Relaxed structures from a DFT study of gaseous Ti(NH2)(NMe2); name: amido(dimethylamido)titanium

They can include metastable forms and fragments. An ion may have rearranged or come apart. Learned potentials proposed many of the starting structures.

The cation of Ti(NH2)(NMe2) (2 C, 8 H, 2 N and 1 Ti atoms, charge +1, doublet), relaxed in ωB97X-D3(BJ):
13
pbc="F F F"
Ti -0.271 -0.704 -1.289
N 0.289 -2.477 -1.415
H 0.219 -3.136 -2.185
H 0.748 -2.947 -0.639
C -0.673 1.611 -0.31
N -0.066 0.375 0.16
C 0.471 0.366 1.51
H -1.036 1.48 -1.366
H -1.56 1.899 0.279
H 0.04 2.452 -0.338
H 1.267 1.121 1.616
H 0.894 -0.623 1.734
H -0.322 0.584 2.244

The anion of Ti(NH2)(NMe2) (2 C, 8 H, 2 N and 1 Ti atoms, charge -1, doublet), relaxed in ωB97X-D3(BJ):
13
pbc="F F F"
Ti 0.628 -0.594 -1.361
N 2.332 -1.544 -1.335
H 3.014 -1.795 -0.634
H 2.655 -1.902 -2.234
C -0.159 0.351 1.458
N -0.435 0.255 0.051
C -1.684 0.89 -0.302
H -0.947 -0.133 2.081
H -0.082 1.407 1.807
H 0.798 -0.144 1.695
H -1.694 1.976 -0.056
H -1.872 0.802 -1.387
H -2.556 0.43 0.217
